Relaxed surfaces of ZrZnCo (Imma)

Miller indices refer to the conventional cell with roughly a = 5.0 Å, b = 5.2 Å, c = 7.1 Å. A slab's termination, or an adsorbate's site, needn't be the most stable one. Unless it was free, the lattice is the bulk crystal's, which may come from another functional.

A (011) slab (12 Co, 12 Zn and 12 Zr atoms, net moment 8.3 μB), relaxed in r2SCAN:
36
Lattice="5.0817 0 0 -0.0731 8.7592 0 0 0 27.3695" pbc="T T F"
Zr 4.861 2.91 8.033
Zn 2.221 1.492 8.284
Zr 3.847 6.537 8.271
Zn 0.204 0.064 9.334
Zn 2.416 4.236 9.264
Co 1.252 6.486 9.588
Co 4.958 4.596 9.68
Co 2.745 8.387 9.698
Co 3.874 2.076 9.931
Zr 1.211 2.227 10.998
Zr 3.746 6.57 11.225
Zn 3.676 3.724 11.638
Zn 1.162 8.061 11.617
Zr 3.778 0.732 12.131
Zr 1.178 5.139 12.14
Zn 4.985 2.964 13.644
Co 1.179 0.779 13.685
Co 2.426 2.938 13.668
Co 3.683 5.158 13.685
Zn 2.382 7.352 13.725
Co 4.941 7.378 13.702
Zr 3.662 0.825 15.238
Zr 1.107 5.177 15.229
Zn 3.691 6.592 15.731
Zn 1.124 2.255 15.752
Zr 3.621 3.747 16.144
Zr 1.074 8.089 16.372
Co 3.493 8.24 17.439
Co 4.622 1.929 17.672
Co 2.409 5.721 17.689
Co 1.033 3.83 17.782
Zn 2.154 1.493 18.035
Zn 4.951 6.081 18.105
Zn 0.137 0.065 19.086
Zr 3.52 3.779 19.099
Zr 2.506 7.406 19.337

A (011) slab with H added as an adsorbate (24 Co, 1 H, 24 Zn and 24 Zr atoms, net moment 16.1 μB), relaxed in r2SCAN with the first 42 atoms held:
73
Lattice="5.0086 8.7592 0 -5.1548 8.7592 0 0 0 27.3695" pbc="T T F"
Zr -0.22 2.91 6.783
Zr -0.294 11.669 6.783
Zr -1.235 6.537 7.021
Zn -2.933 10.252 7.034
Zn 2.148 10.252 7.034
Zr -1.308 15.297 7.021
Zn 2.416 4.236 8.014
Zn 2.343 12.995 8.014
Zn -4.951 8.823 8.084
Zn 0.131 8.823 8.084
Co 1.252 6.486 8.338
Co 1.179 15.245 8.338
Co -0.124 4.596 8.43
Co -2.337 8.387 8.448
Co 2.745 8.387 8.448
Co -0.197 13.355 8.43
Co -1.208 2.076 8.681
Co -1.281 10.835 8.681
Zr 1.211 2.227 9.748
Zr 1.138 10.986 9.748
Zr -1.335 6.57 9.975
Zr 3.746 6.57 9.975
Zn -1.406 3.724 10.388
Zn -3.92 8.061 10.367
Zn 1.162 8.061 10.367
Zn -1.479 12.483 10.388
Zr 1.178 5.139 10.89
Zr -1.377 9.491 10.881
Zr 3.705 9.491 10.881
Zr 1.105 13.898 10.89
Zn -0.096 2.964 12.394
Co -1.398 5.158 12.435
Co -3.976 9.538 12.435
Co 1.106 9.538 12.435
Co -2.729 11.697 12.418
Zn -0.17 11.724 12.394
Co 2.352 11.697 12.418
Co -1.471 13.917 12.435
Zn -2.7 7.352 12.475
Co -0.14 7.378 12.452
Zn 2.382 7.352 12.475
Co -0.213 16.137 12.452
Zr -1.479 9.589 13.935
Zr 1.134 5.172 13.968
Zr 3.613 9.572 13.957
Zr 1.005 13.927 13.973
Zn 1.137 2.255 14.488
Zn -1.4 6.616 14.497
Zn 3.711 6.585 14.457
Zn 1.044 11 14.503
Zr -1.482 3.753 14.882
Zr 1.097 8.097 15.132
Zr -1.539 12.488 15.106
Zr -4.012 8.093 15.162
Co 3.57 8.278 16.141
Co -1.585 8.273 16.241
Co -0.455 1.87 16.385
Co 0.958 3.8 16.427
Co -2.668 5.663 16.436
Co 2.382 5.953 16.368
Co -0.488 10.449 16.424
Co 0.934 12.528 16.501
Zn -0.092 6.045 16.838
Zn 2.113 10.236 16.813
Zn -2.987 10.32 16.788
Zn -0.244 14.743 16.805
Zr -1.371 3.699 17.838
Zn 0.159 8.541 17.878
Zn -4.954 8.861 17.879
Zr -2.45 13.002 18.029
Zr -2.608 7.295 18.127
Zr 2.701 7.419 18.233
H 2.598 5.737 19.428

A (011) slab with H added as an adsorbate (24 Co, 1 H, 24 Zn and 24 Zr atoms, net moment 16.7 μB), relaxed in r2SCAN with the first 42 atoms held:
73
Lattice="5.0086 8.7592 0 -5.1548 8.7592 0 0 0 27.3695" pbc="T T F"
Zr -0.22 2.91 6.783
Zr -0.294 11.669 6.783
Zr -1.235 6.537 7.021
Zn -2.933 10.252 7.034
Zn 2.148 10.252 7.034
Zr -1.308 15.297 7.021
Zn 2.416 4.236 8.014
Zn 2.343 12.995 8.014
Zn -4.951 8.823 8.084
Zn 0.131 8.823 8.084
Co 1.252 6.486 8.338
Co 1.179 15.245 8.338
Co -0.124 4.596 8.43
Co -2.337 8.387 8.448
Co 2.745 8.387 8.448
Co -0.197 13.355 8.43
Co -1.208 2.076 8.681
Co -1.281 10.835 8.681
Zr 1.211 2.227 9.748
Zr 1.138 10.986 9.748
Zr -1.335 6.57 9.975
Zr 3.746 6.57 9.975
Zn -1.406 3.724 10.388
Zn -3.92 8.061 10.367
Zn 1.162 8.061 10.367
Zn -1.479 12.483 10.388
Zr 1.178 5.139 10.89
Zr -1.377 9.491 10.881
Zr 3.705 9.491 10.881
Zr 1.105 13.898 10.89
Zn -0.096 2.964 12.394
Co -1.398 5.158 12.435
Co -3.976 9.538 12.435
Co 1.106 9.538 12.435
Co -2.729 11.697 12.418
Zn -0.17 11.724 12.394
Co 2.352 11.697 12.418
Co -1.471 13.917 12.435
Zn -2.7 7.352 12.475
Co -0.14 7.378 12.452
Zn 2.382 7.352 12.475
Co -0.213 16.137 12.452
Zr 1.107 5.174 13.983
Zr -1.494 9.57 13.998
Zr 3.59 9.571 13.96
Zr 1.036 13.948 13.988
Zn 1.121 2.256 14.495
Zn -1.39 6.584 14.483
Zn 3.686 6.615 14.494
Zn 1.056 11.01 14.498
Zr -1.459 3.725 14.891
Zr -1.523 12.506 14.888
Zr 1.112 8.085 15.144
Zr -4.042 8.113 15.165
Co -1.575 8.238 16.173
Co 3.56 8.247 16.28
Co -0.423 1.893 16.449
Co -2.672 5.702 16.425
Co 2.394 5.709 16.427
Co -0.517 10.673 16.415
Co 1.032 3.812 16.545
Co 0.963 12.574 16.541
Zn -2.981 10.264 16.749
Zn -0.145 6.08 16.841
Zn 2.102 10.243 16.785
Zn -0.212 14.824 16.829
Zr -1.558 3.781 17.843
Zn 0.061 8.809 17.837
Zr -1.62 12.518 17.844
Zn -4.994 8.851 17.974
Zr 2.461 7.326 18.105
Zr -2.597 7.437 18.117
H -4.085 8.356 19.295

A (011) slab (24 Co, 24 Zn and 24 Zr atoms, net moment 15.7 μB), relaxed in r2SCAN with the first 42 atoms held:
72
Lattice="5.0086 8.7592 0 -5.1548 8.7592 0 0 0 27.3695" pbc="T T F"
Zr -0.22 2.91 6.783
Zr -0.294 11.669 6.783
Zr -1.235 6.537 7.021
Zn -2.933 10.252 7.034
Zn 2.148 10.252 7.034
Zr -1.308 15.297 7.021
Zn 2.416 4.236 8.014
Zn 2.343 12.995 8.014
Zn -4.951 8.823 8.084
Zn 0.131 8.823 8.084
Co 1.252 6.486 8.338
Co 1.179 15.245 8.338
Co -0.124 4.596 8.43
Co -2.337 8.387 8.448
Co 2.745 8.387 8.448
Co -0.197 13.355 8.43
Co -1.208 2.076 8.681
Co -1.281 10.835 8.681
Zr 1.211 2.227 9.748
Zr 1.138 10.986 9.748
Zr -1.335 6.57 9.975
Zr 3.746 6.57 9.975
Zn -1.406 3.724 10.388
Zn -3.92 8.061 10.367
Zn 1.162 8.061 10.367
Zn -1.479 12.483 10.388
Zr 1.178 5.139 10.89
Zr -1.377 9.491 10.881
Zr 3.705 9.491 10.881
Zr 1.105 13.898 10.89
Zn -0.096 2.964 12.394
Co -1.398 5.158 12.435
Co -3.976 9.538 12.435
Co 1.106 9.538 12.435
Co -2.729 11.697 12.418
Zn -0.17 11.724 12.394
Co 2.352 11.697 12.418
Co -1.471 13.917 12.435
Zn -2.7 7.352 12.475
Co -0.14 7.378 12.452
Zn 2.382 7.352 12.475
Co -0.213 16.137 12.452
Zr 1.18 5.158 13.947
Zr -1.474 9.615 13.932
Zr 3.611 9.567 13.968
Zr 0.979 13.916 13.97
Zn 1.147 2.236 14.477
Zn -1.398 6.619 14.497
Zn 3.706 6.576 14.46
Zn 1.052 10.997 14.481
Zr -1.474 3.764 14.867
Zr 1.069 8.082 15.133
Zr -3.984 8.079 15.182
Zr -1.565 12.514 15.277
Co 3.628 8.252 16.15
Co -1.595 8.255 16.266
Co -0.45 1.84 16.355
Co 0.939 3.791 16.356
Co -2.701 5.687 16.419
Co 2.376 6.007 16.424
Co -0.445 10.373 16.361
Co 1 12.533 16.438
Zn 2.126 10.232 16.741
Zn -2.946 10.341 16.779
Zn -0.103 6.028 16.895
Zn -0.264 14.721 16.859
Zr -1.359 3.647 17.818
Zn 0.137 8.526 17.911
Zn -4.848 8.941 17.915
Zr 2.238 4.353 18.098
Zr -2.583 7.236 18.163
Zr 2.78 7.694 18.164
